Relaxed crystal structures

PtPS (Pbcn), relaxed in r2SCAN:
{"group": "Pbcn", "cell": {"a": 14.479, "b": 5.649, "c": 5.675}, "sites": [["Pt", "8d", 0.1059, 0.2539, 0.1576], ["P", "8d", 0.4234, 0.1311, 0.2818], ["S", "8d", 0.355, 0.3649, 0.0449]]}

PtPHS (Pc), relaxed in r2SCAN:
{"group": "Pc", "cell": {"a": 4.764, "b": 5.622, "c": 5.668, "beta": 115.19}, "sites": [["Pt", "2a", 0, 0.2458, 0.658], ["P", "2a", 0.1031, 0.131, 0.3189], ["S", "2a", 0.8663, 0.3631, -0.0033], ["H", "2a", 0.4209, 0.185, 0.385]]}

PtPHSe (Pc), relaxed in r2SCAN:
{"group": "Pc", "cell": {"a": 4.77, "b": 5.77, "c": 5.831, "beta": 114.34}, "sites": [["Pt", "2a", 0, 0.2383, 0.658], ["P", "2a", 0.1026, 0.1246, 0.3261], ["Se", "2a", 0.8404, 0.3641, 0.9914], ["H", "2a", 0.4138, 0.184, 0.3796]]}

PtPSCl (Pc), relaxed in r2SCAN:
{"group": "Pc", "cell": {"a": 6.252, "b": 5.572, "c": 5.646, "beta": 107.49}, "sites": [["Pt", "2a", 0, 0.2451, 0.658], ["P", "2a", 0.0752, 0.1331, 0.3068], ["S", "2a", 0.897, 0.3603, 0.0119], ["Cl", "2a", 0.4078, 0.2145, 0.3568]]}

Pt2P2S3 (C2/c), relaxed in r2SCAN:
{"group": "C2/c", "cell": {"a": 19.128, "b": 5.539, "c": 5.645, "beta": 110.13}, "sites": [["Pt", "8f", 0.8692, 0.2466, 0.5425], ["P", "8f", 0.8948, 0.1331, 0.1942], ["S", "8f", 0.8313, 0.3591, 0.8868], ["S", "4e", 0, 0.3042, 0.25]]}

Pt3P3S3Cl (Cc), relaxed in r2SCAN:
{"group": "Cc", "cell": {"a": 26.292, "b": 5.626, "c": 5.67, "beta": 94.75}, "sites": [["Pt", "4a", 0, 0.2438, 0.342], ["P", "4a", 0.0168, 0.1316, 0.7239], ["S", "4a", 0.978, 0.3627, 0.946], ["Cl", "4a", 0.0929, 0.2079, 0.8089], ["Pt", "4a", 0.2259, 0.2469, 0.7652], ["P", "4a", 0.2419, 0.1319, 0.1477], ["S", "4a", 0.2035, 0.3638, 0.3694], ["Pt", "4a", 0.3428, 0.2465, 0.6273], ["P", "4a", 0.3265, 0.1318, 0.2449], ["S", "4a", 0.3647, 0.3644, 1.0227]]}

Pt2P2HS2Cl (Pc), relaxed in r2SCAN:
{"group": "Pc", "cell": {"a": 10.775, "b": 5.591, "c": 5.657, "beta": 106.84}, "sites": [["Pt", "2a", 0, 0.2443, 0.658], ["P", "2a", 0.0446, 0.1327, 0.3066], ["S", "2a", 0.9416, 0.3607, 0.0142], ["Cl", "2a", 0.2362, 0.2122, 0.3538], ["Pt", "2a", 0.5766, 0.2467, 0.638], ["P", "2a", 0.6186, 0.1318, 0.2848], ["S", "2a", 0.5186, 0.3626, -0.0083], ["H", "2a", 0.7499, 0.1893, 0.3067]]}

Pt5P5HS5Cl2 (Cc), relaxed in r2SCAN:
{"group": "Cc", "cell": {"a": 47.01, "b": 5.613, "c": 5.664, "beta": 94.93}, "sites": [["Pt", "4a", 0, 0.2439, 0.658], ["P", "4a", 0.0095, 0.1319, 0.2892], ["S", "4a", 0.9875, 0.3623, 0.0368], ["Cl", "4a", 0.0519, 0.2097, 0.2627], ["Pt", "4a", 0.1266, 0.2464, 0.4208], ["P", "4a", 0.1357, 0.1312, 0.0511], ["S", "4a", 0.114, 0.3633, 0.7974], ["H", "4a", 0.1647, 0.1869, 0.0224], ["Pt", "4a", 0.2196, 0.244, 0.2787], ["P", "4a", 0.2293, 0.1322, 0.9098], ["S", "4a", 0.207, 0.3614, 0.658], ["Cl", "4a", 0.2717, 0.2094, 0.883], ["Pt", "4a", 0.3463, 0.2471, 0.0238], ["P", "4a", 0.3554, 0.1321, 0.6539], ["S", "4a", 0.3337, 0.3634, 0.4021], ["Pt", "4a", 0.4118, 0.2467, 0.2525], ["P", "4a", 0.4027, 0.1321, 0.6224], ["S", "4a", 0.4242, 0.3641, 0.8745]]}

Pt5P5HS5Cl2 (Pc), relaxed in r2SCAN:
{"group": "Pc", "cell": {"a": 23.682, "b": 5.634, "c": 5.672, "beta": 98.79}, "sites": [["Pt", "2a", 0, 0.2435, 0.658], ["P", "2a", 0.0188, 0.1321, 0.2944], ["S", "2a", 0.9751, 0.363, 0.0297], ["Cl", "2a", 0.1034, 0.2125, 0.2901], ["Cl", "2a", 0.2308, 0.2045, 0.9028], ["H", "2a", 0.2298, 0.0556, 1.0765], ["Pt", "2a", 0.387, 0.2466, 0.2021], ["P", "2a", 0.405, 0.1315, 0.8373], ["S", "2a", 0.3623, 0.3641, 0.5733], ["Pt", "2a", 0.5179, 0.2463, 0.4692], ["P", "2a", 0.4997, 0.1316, 0.8337], ["S", "2a", 0.5423, 0.3646, 1.0977], ["Pt", "2a", 0.693, 0.7464, 0.9316], ["P", "2a", 0.711, 0.6316, 0.567], ["S", "2a", 0.6686, 0.8647, 0.303], ["Pt", "2a", 0.8239, 0.7464, 0.1989], ["P", "2a", 0.8058, 0.6315, 0.5634], ["S", "2a", 0.8483, 0.8646, 0.8275]]}
